Relaxed structures from a DFT study of these cases:
- bis(ethylbenzene)molybdenum adsorbed on a full inhibitor layer of ethanol (bound by EtOH + OH* → C2H5O* + H2O; 5.4 per nm²) on amorphous Al2O3 with 7.2 OH per nm²
- the reaction [C2H5O]* + Mo(PhEt)2 → [C2H5O]Mo(PhEt)* + PhEt (Mo(PhEt)2 = bis(ethylbenzene)molybdenum) at a full inhibitor layer of ethanol (bound by EtOH + OH* → C2H5O* + H2O; 5.4 per nm²) on amorphous Al2O3 with 7.2 OH per nm²
- the reaction O-H* + Mo(PhEt)2 → O-Mo(PhEt)(PhEt·H)* (Mo(PhEt)2 = bis(ethylbenzene)molybdenum) at a full inhibitor layer of ethanol (bound by EtOH + OH* → C2H5O* + H2O; 5.4 per nm²) on amorphous Al2O3 with 7.2 OH per nm²
- bis(ethylbenzene)molybdenum adsorbed on a full inhibitor layer of ethanol (bound by EtOH + OH* → C2H5O* + H2O; 5.4 per nm²), less one molecule per cell, on amorphous Al2O3 with 7.2 OH per nm²
- the reaction O-H* + Mo(PhEt)2 → O-Mo(PhEt)(PhEt·H)* (Mo(PhEt)2 = bis(ethylbenzene)molybdenum) at a full inhibitor layer of ethanol (bound by EtOH + OH* → C2H5O* + H2O; 5.4 per nm²), less one molecule per cell, on amorphous Al2O3 with 7.2 OH per nm²
- the reaction [C2H5O]* + Mo(PhEt)2 → [C2H5O]Mo(PhEt)* + PhEt (Mo(PhEt)2 = bis(ethylbenzene)molybdenum) at a full inhibitor layer of ethanol (bound by EtOH + OH* → C2H5O* + H2O; 5.4 per nm²), less one molecule per cell, on amorphous Al2O3 with 7.2 OH per nm²

They can include metastable forms and reference structures, such as a clean host or a free molecule. Learned potentials proposed many of the starting structures, and made any amorphous part.

A slab (Al36C26H54MoO61), relaxed in r2SCAN+rVV10 with the first 52 atoms held:
178
Lattice="10.3634 0 0 -0.0736 10.699 0 0 0 32.5" pbc="T T F"
H 0.559 4.656 6
H 9.607 0.713 6.199
H 5.632 10.403 6.731
O 0.467 5.129 6.829
O 9.748 10.666 6.761
H 9.216 6.821 7.071
O 5.081 10.394 7.52
H 5.85 3.325 7.611
H 1.074 0.032 7.696
O 8.667 6.339 7.703
O 9.895 2.857 7.856
O 7.309 9.059 7.923
O 7.394 1.112 8.008
O 5.21 2.731 8.013
O 2.407 3.369 8.13
Al 9.449 4.684 8.081
Al 1.776 5.05 8.104
O 2.843 6.349 8.106
Al 8.641 10.293 8.097
O 1.708 0.529 8.281
Al 1.059 2.227 8.485
Al 5.694 1.061 8.626
O 7.882 4.029 8.639
O 9.609 8.793 8.656
Al 8.473 2.212 8.85
Al 5.698 9.097 8.78
Al 8.071 7.672 8.858
O 3.776 9.044 9.201
Al 3.864 3.176 9.336
O 0.419 4.942 9.326
O 9.387 0.712 9.424
Al 3.141 7.388 9.432
O 4.031 1.361 9.509
O 6.329 7.542 9.528
Al 2.936 10.63 9.5
O 5.972 10.427 9.972
Al 6.879 4.149 10.114
O 0.801 2.328 10.245
O 5.134 4.168 10.174
Al 10.305 8.272 10.16
O 1.593 7.613 10.329
O 9.011 7.104 10.36
O 7.605 2.534 10.503
O 2.728 4.054 10.619
Al 0.226 0.58 10.739
O 4.096 6.629 10.674
Al 0.954 4.024 10.781
O 1.936 10.629 10.955
O 7.274 5.504 11.122
Al 5.875 6.843 11.183
O 9.971 9.604 11.252
Al 4.009 4.947 11.604
Al 5.877 10.119 11.636
Al 8.893 5.921 11.705
O 10.085 4.569 11.963
Al 8.002 1.818 12.095
Al 2.005 7.283 12.086
O 9.717 1.299 12.195
O 6.367 8.452 12.193
O 4.378 10.566 12.476
O 6.866 0.551 12.587
O 2.489 5.649 12.587
O 5.234 5.976 12.625
O 0.306 7.455 12.702
Al 2.551 10.421 12.69
O 4.497 3.592 12.759
Al 10.105 9.159 12.908
O 2.758 8.547 13.063
O 7.589 3.121 13.171
O 2.284 1.484 13.291
O 8.65 5.939 13.516
O 0.902 10.258 13.531
Al 0.359 1.241 13.716
Al 3.514 2.565 13.763
Al 6.003 3.372 13.787
Al 9.728 4.361 13.855
Al 7.077 8.523 13.87
Al 5.37 0.26 14.007
O 8.827 8.635 13.968
O 0.127 2.869 14.346
Al 2.282 5.418 14.32
Al 5.142 6.173 14.328
O 5.062 1.934 14.473
Al 9.983 7.062 14.466
O 0.589 5.529 14.591
O 6.507 7.161 14.806
O 6.588 9.986 14.787
O 9.399 0.784 14.936
O 2.886 3.829 14.891
O 6.033 4.741 14.929
O 3.505 6.614 14.886
Al 2.865 8.391 14.931
O 3.844 10.079 14.865
Al 7.662 5.647 15.101
O 1.017 8.075 15.222
O 8.629 4.171 15.368
Al 9.207 2.493 15.713
Al 8.011 10.627 15.695
H 3.867 10.14 15.84
O 8.879 6.779 15.931
H 0.815 8.42 16.101
H 2.595 2.259 16.207
C 2.504 3.35 16.229
O 7.587 1.571 16.315
H 8.595 7.639 16.312
H 1.452 3.572 16.393
O 3.15 8.679 16.675
H 4.844 1.322 16.791
O 8.418 9.382 16.843
H 0.971 0.141 17.109
H 6.499 3.089 17.134
H 4.447 3.793 17.053
O 10.068 2.54 17.224
C 3.394 3.961 17.277
C 6.78 2.061 17.385
H 3.221 5.035 17.361
C 5.544 1.217 17.62
H 4.073 7.071 17.576
H 5.794 0.16 17.736
C 3.231 7.765 17.731
H 6.179 8.229 17.706
H 2.324 7.138 17.785
H 0.444 5.825 17.914
C 0.975 0.644 18.08
H 9.232 0.933 18.227
H 1.915 1.194 18.179
C 10.135 1.563 18.217
H 3.158 3.51 18.243
H 7.522 7.165 18.192
C 8.001 9.271 18.198
H 7.393 2.105 18.294
C 7.03 8.122 18.385
H 5.041 1.539 18.534
H 7.536 10.206 18.538
H 9.194 4.099 18.591
C 10.234 5.97 18.823
H 8.885 9.118 18.825
H 0.879 10.575 18.859
H 6.232 4.471 19.019
H 4.346 9.072 19.027
C 3.425 8.486 19.05
H 10.171 2.066 19.195
C 9.291 4.988 19.207
H 2.599 9.171 19.243
H 0.773 7.883 19.332
H 6.661 8.095 19.413
C 0.044 7.132 19.614
H 3.484 7.772 19.875
C 6.134 4.411 20.106
H 3.247 4.813 20.108
H 1.826 2.749 20.221
H 5.404 3.634 20.344
H 7.845 3.132 20.449
C 8.519 5.146 20.386
H 5.733 5.367 20.453
C 7.488 4.12 20.757
C 9.626 7.313 20.783
C 2.539 4.684 20.918
C 1.732 3.52 20.981
Mo 0.358 5.331 20.97
H 10.074 1.724 21.169
C 8.688 6.324 21.165
H 9.762 8.198 21.395
H 7.375 4.091 21.845
H 3.013 6.589 21.847
C 2.408 5.691 21.903
C 0.792 3.346 22.034
H 8.1 6.455 22.068
C 0.001 2.076 22.163
H 1.708 0.744 22.33
H 9.439 2.283 22.707
C 0.792 0.978 22.877
C 1.462 5.541 22.945
H 0.203 0.062 22.96
C 0.667 4.37 23.009
H 1.342 6.322 23.687
H 10.301 4.257 23.804
H 1.077 1.292 23.883

A slab (Al36C26H54MoO61), relaxed in r2SCAN+rVV10 with the first 52 atoms held:
178
Lattice="10.3634 0 0 -0.0736 10.699 0 0 0 32.5" pbc="T T F"
H 0.559 4.656 6
H 9.607 0.713 6.199
H 5.632 10.403 6.731
O 0.467 5.129 6.829
O 9.748 10.666 6.761
H 9.216 6.821 7.071
O 5.081 10.394 7.52
H 5.85 3.325 7.611
H 1.074 0.032 7.696
O 8.667 6.339 7.703
O 9.895 2.857 7.856
O 7.309 9.059 7.923
O 7.394 1.112 8.008
O 5.21 2.731 8.013
O 2.407 3.369 8.13
Al 9.449 4.684 8.081
Al 1.776 5.05 8.104
O 2.843 6.349 8.106
Al 8.641 10.293 8.097
O 1.708 0.529 8.281
Al 1.059 2.227 8.485
Al 5.694 1.061 8.626
O 7.882 4.029 8.639
O 9.609 8.793 8.656
Al 8.473 2.212 8.85
Al 5.698 9.097 8.78
Al 8.071 7.672 8.858
O 3.776 9.044 9.201
Al 3.864 3.176 9.336
O 0.419 4.942 9.326
O 9.387 0.712 9.424
Al 3.141 7.388 9.432
O 4.031 1.361 9.509
O 6.329 7.542 9.528
Al 2.936 10.63 9.5
O 5.972 10.427 9.972
Al 6.879 4.149 10.114
O 0.801 2.328 10.245
O 5.134 4.168 10.174
Al 10.305 8.272 10.16
O 1.593 7.613 10.329
O 9.011 7.104 10.36
O 7.605 2.534 10.503
O 2.728 4.054 10.619
Al 0.226 0.58 10.739
O 4.096 6.629 10.674
Al 0.954 4.024 10.781
O 1.936 10.629 10.955
O 7.274 5.504 11.122
Al 5.875 6.843 11.183
O 9.971 9.604 11.252
Al 4.009 4.947 11.604
Al 5.875 10.12 11.637
Al 8.896 5.927 11.703
O 10.083 4.571 11.96
Al 8.003 1.817 12.095
Al 2.003 7.27 12.084
O 9.717 1.297 12.202
O 6.362 8.454 12.194
O 4.38 10.569 12.484
O 6.869 0.547 12.592
O 2.491 5.638 12.599
O 5.23 5.978 12.626
O 0.301 7.436 12.68
Al 2.551 10.417 12.684
O 4.506 3.584 12.755
Al 10.119 9.146 12.903
O 2.75 8.543 13.055
O 7.589 3.118 13.172
O 2.288 1.477 13.297
O 8.642 5.942 13.511
O 0.904 10.257 13.527
Al 0.369 1.246 13.723
Al 3.523 2.557 13.757
Al 6.005 3.365 13.796
Al 9.724 4.367 13.847
Al 7.081 8.526 13.868
O 8.829 8.615 13.94
Al 5.385 0.251 14.017
O 0.133 2.882 14.338
Al 2.275 5.406 14.335
Al 5.129 6.181 14.328
O 5.062 1.925 14.481
Al 9.962 7.059 14.459
O 0.581 5.533 14.593
O 6.499 7.166 14.801
O 6.619 9.988 14.799
O 2.896 3.814 14.897
O 6.021 4.745 14.928
O 3.491 6.618 14.897
Al 2.839 8.39 14.925
O 3.89 10.027 14.871
O 9.45 0.805 14.985
Al 7.648 5.652 15.088
O 0.984 8.077 15.182
O 8.624 4.188 15.356
Al 9.21 2.519 15.714
Al 8.02 10.667 15.698
H 3.883 10.099 15.845
O 8.854 6.786 15.939
H 0.77 8.505 16.021
O 7.567 1.621 16.249
C 2.621 3.301 16.247
H 3.096 2.316 16.306
H 8.537 7.641 16.308
H 1.546 3.166 16.351
O 3.021 8.734 16.67
O 8.441 9.423 16.836
H 5.026 0.894 16.935
H 6.31 3.021 17.056
H 4.267 4.381 17.134
H 0.044 9.983 17.23
C 6.778 2.075 17.349
O 10.006 2.571 17.268
C 3.195 4.226 17.283
H 2.698 5.198 17.265
H 0.259 4.515 17.65
C 5.733 1.058 17.75
H 1.807 7.396 17.695
C 9.537 9.529 17.736
C 2.754 7.958 17.804
H 7.127 6.528 17.95
H 3.544 7.204 17.947
H 6.194 0.104 18.022
C 10.026 3.702 18.099
H 9.816 8.513 18.05
H 7.451 2.276 18.189
H 9.014 4.125 18.22
H 3.034 3.794 18.272
H 5.415 8.276 18.427
H 9.068 0.697 18.649
H 5.168 1.418 18.613
C 7.131 7.044 18.903
C 2.678 8.843 19.033
H 1.82 9.516 18.975
C 9.19 10.365 18.951
H 3.58 9.456 19.1
C 6.154 8.027 19.178
H 1.22 2.903 19.361
H 5.163 3.897 19.42
C 0.225 3.343 19.463
H 8.318 9.946 19.455
H 8.854 5.96 19.656
H 10.025 10.381 19.657
H 3.322 5.559 19.812
C 8.113 6.724 19.871
H 2.604 8.249 19.947
H 9.954 2.608 19.961
H 7.491 3.238 20.059
H 0.303 4.226 20.105
C 5.112 4.443 20.356
C 6.157 8.685 20.433
C 4.074 5.386 20.574
H 5.404 9.432 20.659
Mo 6.075 6.445 20.842
H 0.488 7.711 20.845
H 5.85 1.501 20.909
C 7.19 3.2 21.11
C 8.133 7.382 21.13
H 7.526 1.052 21.237
C 6.111 4.219 21.34
C 7.147 8.367 21.398
C 6.745 1.78 21.469
H 8.075 3.472 21.693
C 4.022 6.112 21.789
C 0.111 7.907 21.851
H 10.26 8.976 21.919
H 3.236 6.839 21.954
H 9.464 6.013 22.07
C 9.219 7.078 22.123
H 7.147 8.872 22.359
H 6.506 1.703 22.532
C 6.046 4.956 22.552
H 0.903 7.672 22.565
C 5.011 5.899 22.778
H 8.851 7.271 23.134
H 6.816 4.81 23.302
H 4.986 6.465 23.701

A slab (Al36C10H34O61), relaxed in r2SCAN+rVV10 with the first 52 atoms held:
141
Lattice="10.3634 0 0 -0.0736 10.699 0 0 0 27.5" pbc="T T F"
H 0.559 4.656 6
H 9.607 0.713 6.199
H 5.632 10.403 6.731
O 0.467 5.129 6.829
O 9.748 10.666 6.761
H 9.216 6.821 7.071
O 5.081 10.394 7.52
H 5.85 3.325 7.611
H 1.074 0.032 7.696
O 8.667 6.339 7.703
O 9.895 2.857 7.856
O 7.309 9.059 7.923
O 7.394 1.112 8.008
O 5.21 2.731 8.013
O 2.407 3.369 8.13
Al 9.449 4.684 8.081
Al 1.776 5.05 8.104
O 2.843 6.349 8.106
Al 8.641 10.293 8.097
O 1.708 0.529 8.281
Al 1.059 2.227 8.485
Al 5.694 1.061 8.626
O 7.882 4.029 8.639
O 9.609 8.793 8.656
Al 8.473 2.212 8.85
Al 5.698 9.097 8.78
Al 8.071 7.672 8.858
O 3.776 9.044 9.201
Al 3.864 3.176 9.336
O 0.419 4.942 9.326
O 9.387 0.712 9.424
Al 3.141 7.388 9.432
O 4.031 1.361 9.509
O 6.329 7.542 9.528
Al 2.936 10.63 9.5
O 5.972 10.427 9.972
Al 6.879 4.149 10.114
O 0.801 2.328 10.245
O 5.134 4.168 10.174
Al 10.305 8.272 10.16
O 1.593 7.613 10.329
O 9.011 7.104 10.36
O 7.605 2.534 10.503
O 2.728 4.054 10.619
Al 0.226 0.58 10.739
O 4.096 6.629 10.674
Al 0.954 4.024 10.781
O 1.936 10.629 10.955
O 7.274 5.504 11.122
Al 5.875 6.843 11.183
O 9.971 9.604 11.252
Al 4.009 4.947 11.604
Al 5.876 10.121 11.637
Al 8.896 5.926 11.703
O 10.082 4.57 11.96
Al 8.004 1.818 12.095
Al 2.004 7.271 12.084
O 9.718 1.298 12.202
O 6.362 8.455 12.193
O 4.381 10.57 12.485
O 6.87 0.548 12.591
O 2.491 5.639 12.598
O 5.23 5.978 12.625
O 0.302 7.437 12.683
Al 2.552 10.418 12.684
O 4.505 3.586 12.758
Al 10.118 9.146 12.903
O 2.753 8.544 13.055
O 7.59 3.119 13.173
O 2.29 1.478 13.297
O 8.643 5.941 13.513
O 0.905 10.257 13.527
Al 0.369 1.245 13.722
Al 3.523 2.558 13.76
Al 6.006 3.366 13.797
Al 9.723 4.365 13.848
Al 7.081 8.526 13.866
O 8.829 8.616 13.941
Al 5.383 0.252 14.019
O 0.132 2.88 14.34
Al 2.275 5.406 14.333
Al 5.131 6.179 14.327
O 5.063 1.926 14.482
Al 9.963 7.058 14.461
O 0.581 5.532 14.594
O 6.501 7.165 14.797
O 6.619 9.989 14.798
O 2.892 3.813 14.9
O 6.024 4.745 14.928
O 3.493 6.616 14.896
Al 2.844 8.389 14.922
O 3.891 10.031 14.874
O 9.448 0.803 14.983
Al 7.649 5.652 15.092
O 0.988 8.077 15.183
O 8.625 4.186 15.358
Al 9.214 2.517 15.719
Al 8.019 10.667 15.697
H 3.895 10.093 15.849
O 8.852 6.787 15.942
H 0.788 8.488 16.033
H 2.87 2.233 16.238
C 2.569 3.287 16.234
O 7.573 1.618 16.261
H 8.528 7.643 16.301
H 1.49 3.313 16.357
O 3.029 8.721 16.669
O 8.431 9.421 16.84
H 4.974 1.047 16.937
H 6.405 3.051 17.131
H 4.384 4.034 17.12
O 10.005 2.554 17.275
C 3.307 4.061 17.291
H 2.984 5.104 17.309
H -0.006 10.088 17.271
C 6.815 2.068 17.385
H 1.92 7.266 17.643
C 5.71 1.101 17.741
H 0.334 4.457 17.727
C 9.53 9.526 17.735
C 2.831 7.881 17.768
H 6.108 0.099 17.926
H 3.669 7.174 17.863
H 9.892 8.51 17.95
C 10.027 3.674 18.122
H 7.5 2.199 18.23
H 9.036 4.153 18.181
H 3.091 3.63 18.271
H 5.195 1.431 18.646
H 8.93 0.548 18.824
C 2.716 8.697 19.042
H 1.888 9.405 18.966
C 9.133 10.212 19.026
H 3.633 9.268 19.202
H 1.087 2.775 19.467
C 0.116 3.274 19.514
H 8.291 9.692 19.487
H 9.967 10.222 19.733
H 2.549 8.055 19.91
H 9.772 2.573 19.963
H 0.201 4.146 20.166

A slab (Al36C10H34O61), relaxed in r2SCAN+rVV10 with the first 52 atoms held:
141
Lattice="10.3634 0 0 -0.0736 10.699 0 0 0 27.5" pbc="T T F"
H 0.559 4.656 6
H 9.607 0.713 6.199
H 5.632 10.403 6.731
O 0.467 5.129 6.829
O 9.748 10.666 6.761
H 9.216 6.821 7.071
O 5.081 10.394 7.52
H 5.85 3.325 7.611
H 1.074 0.032 7.696
O 8.667 6.339 7.703
O 9.895 2.857 7.856
O 7.309 9.059 7.923
O 7.394 1.112 8.008
O 5.21 2.731 8.013
O 2.407 3.369 8.13
Al 9.449 4.684 8.081
Al 1.776 5.05 8.104
O 2.843 6.349 8.106
Al 8.641 10.293 8.097
O 1.708 0.529 8.281
Al 1.059 2.227 8.485
Al 5.694 1.061 8.626
O 7.882 4.029 8.639
O 9.609 8.793 8.656
Al 8.473 2.212 8.85
Al 5.698 9.097 8.78
Al 8.071 7.672 8.858
O 3.776 9.044 9.201
Al 3.864 3.176 9.336
O 0.419 4.942 9.326
O 9.387 0.712 9.424
Al 3.141 7.388 9.432
O 4.031 1.361 9.509
O 6.329 7.542 9.528
Al 2.936 10.63 9.5
O 5.972 10.427 9.972
Al 6.879 4.149 10.114
O 0.801 2.328 10.245
O 5.134 4.168 10.174
Al 10.305 8.272 10.16
O 1.593 7.613 10.329
O 9.011 7.104 10.36
O 7.605 2.534 10.503
O 2.728 4.054 10.619
Al 0.226 0.58 10.739
O 4.096 6.629 10.674
Al 0.954 4.024 10.781
O 1.936 10.629 10.955
O 7.274 5.504 11.122
Al 5.875 6.843 11.183
O 9.971 9.604 11.252
Al 4.009 4.947 11.604
Al 5.875 10.115 11.638
Al 8.895 5.921 11.698
O 10.087 4.569 11.961
Al 7.996 1.822 12.098
Al 2.002 7.282 12.08
O 9.708 1.295 12.197
O 6.372 8.456 12.209
O 4.375 10.56 12.48
O 6.85 0.563 12.586
O 2.488 5.648 12.586
O 5.239 5.967 12.617
O 0.303 7.447 12.686
Al 2.546 10.424 12.694
O 4.478 3.587 12.769
Al 10.101 9.152 12.907
O 2.746 8.551 13.055
O 7.574 3.124 13.172
O 2.277 1.481 13.313
O 8.651 5.933 13.504
O 0.892 10.255 13.531
Al 0.339 1.23 13.726
Al 3.493 2.574 13.791
Al 5.986 3.355 13.792
Al 9.746 4.364 13.848
Al 7.088 8.539 13.899
Al 5.37 0.266 14.003
O 8.838 8.591 13.972
O 0.131 2.867 14.336
Al 2.293 5.436 14.322
Al 5.152 6.18 14.316
Al 9.969 7.069 14.445
O 5.038 1.929 14.492
O 0.595 5.534 14.591
O 6.534 7.146 14.795
O 6.59 10.008 14.79
O 2.911 3.861 14.93
O 6.026 4.736 14.919
O 3.524 6.638 14.859
Al 2.835 8.389 14.92
O 3.827 10.063 14.863
O 9.378 0.789 14.957
Al 7.648 5.627 15.056
O 0.997 8.068 15.196
O 8.646 4.181 15.37
Al 9.209 2.509 15.709
Al 8.024 0.015 15.765
H 3.714 10.271 15.803
O 8.905 6.696 15.952
H 0.907 8.251 16.143
O 7.548 1.705 16.254
C 2.644 3.499 16.332
H 1.567 3.36 16.443
H 3.15 2.544 16.501
H 9.402 6.106 16.53
O 2.929 8.578 16.699
H 1.264 1.124 16.915
H 4.982 1.126 16.968
H 4.969 8.856 17.023
O 8.098 9.611 17.034
H 6.382 3.171 17.076
H 4.249 4.705 17.125
H 2.665 5.508 17.149
O 10.111 2.515 17.209
C 3.179 4.55 17.271
C 6.801 2.203 17.368
H 4.327 7.297 17.522
C 4.085 8.372 17.474
H 10.167 0.495 17.646
C 0.455 1.378 17.629
C 5.703 1.247 17.779
H 9.892 9.125 17.931
H 6.113 0.269 18.034
C 8.803 9.056 18.097
H 7.497 2.369 18.198
H 8.565 7.987 18.156
H 3.011 4.22 18.297
H 5.172 1.636 18.65
C 3.879 8.902 18.879
H 3.67 9.974 18.854
C 1.055 1.578 19.005
H 1.755 2.416 19.009
H 1.589 0.679 19.326
H 8.742 0.096 19.377
H 3.029 8.403 19.351
C 8.452 9.725 19.414
H 4.767 8.738 19.494
H 7.388 9.602 19.627
H 0.27 1.797 19.733
H 9.021 9.286 20.236

A slab (Al36C26H54MoO61), relaxed in r2SCAN+rVV10 with the first 52 atoms held:
178
Lattice="10.3634 0 0 -0.0736 10.699 0 0 0 32.5" pbc="T T F"
H 0.559 4.656 6
H 9.607 0.713 6.199
H 5.632 10.403 6.731
O 0.467 5.129 6.829
O 9.748 10.666 6.761
H 9.216 6.821 7.071
O 5.081 10.394 7.52
H 5.85 3.325 7.611
H 1.074 0.032 7.696
O 8.667 6.339 7.703
O 9.895 2.857 7.856
O 7.309 9.059 7.923
O 7.394 1.112 8.008
O 5.21 2.731 8.013
O 2.407 3.369 8.13
Al 9.449 4.684 8.081
Al 1.776 5.05 8.104
O 2.843 6.349 8.106
Al 8.641 10.293 8.097
O 1.708 0.529 8.281
Al 1.059 2.227 8.485
Al 5.694 1.061 8.626
O 7.882 4.029 8.639
O 9.609 8.793 8.656
Al 8.473 2.212 8.85
Al 5.698 9.097 8.78
Al 8.071 7.672 8.858
O 3.776 9.044 9.201
Al 3.864 3.176 9.336
O 0.419 4.942 9.326
O 9.387 0.712 9.424
Al 3.141 7.388 9.432
O 4.031 1.361 9.509
O 6.329 7.542 9.528
Al 2.936 10.63 9.5
O 5.972 10.427 9.972
Al 6.879 4.149 10.114
O 0.801 2.328 10.245
O 5.134 4.168 10.174
Al 10.305 8.272 10.16
O 1.593 7.613 10.329
O 9.011 7.104 10.36
O 7.605 2.534 10.503
O 2.728 4.054 10.619
Al 0.226 0.58 10.739
O 4.096 6.629 10.674
Al 0.954 4.024 10.781
O 1.936 10.629 10.955
O 7.274 5.504 11.122
Al 5.875 6.843 11.183
O 9.971 9.604 11.252
Al 4.009 4.947 11.604
Al 5.869 10.113 11.634
Al 8.907 5.945 11.722
O 10.085 4.569 11.972
Al 8.005 1.803 12.088
Al 1.971 7.263 12.087
O 9.721 1.309 12.194
O 6.358 8.455 12.193
O 4.385 10.565 12.494
O 6.871 0.525 12.612
O 2.488 5.638 12.615
O 5.227 5.956 12.605
O 4.502 3.554 12.722
O 0.259 7.406 12.655
Al 2.552 10.43 12.681
Al 10.128 9.121 12.913
O 2.715 8.557 13.042
O 7.588 3.103 13.157
O 2.291 1.498 13.323
O 8.63 5.935 13.536
O 0.901 10.268 13.517
Al 0.358 1.245 13.716
Al 6.003 3.374 13.744
Al 3.524 2.579 13.783
Al 9.73 4.365 13.859
Al 7.083 8.532 13.865
Al 5.418 0.262 14.012
O 8.822 8.625 13.961
Al 5.115 6.207 14.289
O 0.143 2.873 14.365
Al 2.273 5.451 14.359
O 5.071 1.931 14.48
O 0.571 5.538 14.614
Al 9.873 7.054 14.552
O 6.476 7.173 14.755
O 9.395 0.784 14.93
O 6.007 4.752 14.878
O 3.492 6.697 14.867
Al 2.765 8.429 14.913
O 3.877 10.033 14.87
O 6.624 9.976 14.856
O 3.034 3.911 14.953
Al 7.636 5.636 15.111
O 0.906 8.094 15.124
O 8.598 4.143 15.342
Al 9.181 2.488 15.683
H 3.727 10.317 15.781
Al 8.041 10.633 15.757
O 8.753 6.755 16
H 0.772 8.447 16.017
O 7.571 1.609 16.286
H 4.641 3.745 16.253
C 3.558 3.794 16.325
H 3.194 2.845 16.71
O 2.612 8.752 16.668
H 1.424 1.598 16.833
H 6.366 8.377 16.793
H 4.939 1.275 16.908
H 1.339 3.35 16.934
H 2.123 5.292 16.904
H 6.046 5.819 16.922
H 0.236 5.234 16.979
H 6.528 3.184 17.057
H 3.789 5.807 17.108
O 8.574 9.577 17.079
C 3.12 4.956 17.179
O 9.935 2.42 17.267
H 10.089 0.357 17.351
C 6.837 2.178 17.365
C 0.954 2.44 17.392
H 4.477 9.318 17.352
C 5.638 1.343 17.743
H 1.049 7.524 17.718
C 6.448 7.826 17.72
C 3.521 8.913 17.716
C 6.167 6.414 17.82
C 9.623 10.183 17.866
H 5.939 0.334 18.03
H 8.645 4.239 18.035
C 0.127 5.482 18.033
Mo 8.436 7.139 18.032
H 0.076 9.466 17.954
H 7.51 2.298 18.222
H 3.057 4.648 18.222
C 0.271 6.978 18.242
H 3.761 7.94 18.168
H 2.809 0.117 18.342
C 9.075 5.142 18.44
H 5.114 1.788 18.593
H 0.864 4.915 18.614
C 1.407 2.359 18.842
C 2.972 9.843 18.778
H 2.486 2.519 18.928
H 5.144 4.881 18.931
C 5.524 5.897 18.968
C 6.445 8.503 18.988
H 6.738 9.542 19.02
H 8.457 0.711 19.133
H 2.055 9.434 19.209
C 9.124 10.614 19.231
H 1.192 1.382 19.268
H 0.895 3.112 19.443
C 10.149 7.498 19.468
H 3.697 9.988 19.583
C 8.65 5.572 19.731
H 10.017 0.311 19.832
H 0.09 8.473 19.822
H 8.682 9.781 19.777
H 7.016 4.211 19.989
C 5.351 6.629 20.117
C 5.918 7.922 20.125
C 9.198 6.772 20.222
H 2.624 6.162 20.275
H 9.122 2.988 20.465
C 7.79 4.694 20.59
H 5.888 8.504 21.043
H 8.795 7.202 21.134
C 8.659 3.61 21.234
C 3.083 6.53 21.196
H 2.991 7.618 21.188
H 4.622 5.017 21.305
C 4.556 6.11 21.278
H 7.279 5.277 21.361
H 9.458 4.052 21.833
H 8.062 2.965 21.883
H 2.509 6.144 22.041
H 4.985 6.473 22.219
